Relaxed surfaces of Cr2SSeI2 (P21/m)

Miller indices refer to the conventional cell with roughly a = 9.8 Å, b = 3.8 Å, c = 8.7 Å, beta = 90.3°. A slab's termination, or an adsorbate's site, needn't be the most stable one. Unless it was free, the lattice is the bulk crystal's, which may come from another functional.

A (001) slab (8 Cr, 8 I, 4 S and 4 Se atoms, net moment 24 μB), relaxed in r2SCAN+rVV10:
24
Lattice="3.7305 0 0 0 9.7082 0 0 0 29.0597" pbc="T T F"
I 0.933 1.401 7.147
I 0.933 5.918 7.103
Cr 2.798 1.329 9.113
Cr 2.798 5.995 9.07
Se 2.798 8.508 9.428
S 2.798 3.668 9.614
S 0.933 6.078 10.614
Se 0.933 1.238 10.814
Cr 0.933 8.419 11.129
Cr 0.933 3.75 11.154
I 2.798 3.812 13.113
I 2.798 8.364 13.1
I 0.933 5.97 15.947
I 0.933 1.418 15.96
Cr 2.798 1.363 17.931
Cr 2.798 6.032 17.906
Se 2.798 8.544 18.245
S 2.798 3.704 18.446
S 0.933 6.114 19.445
Se 0.933 1.275 19.632
Cr 0.933 8.454 19.946
Cr 0.933 3.787 19.99
I 2.798 8.381 21.913
I 2.798 3.865 21.956
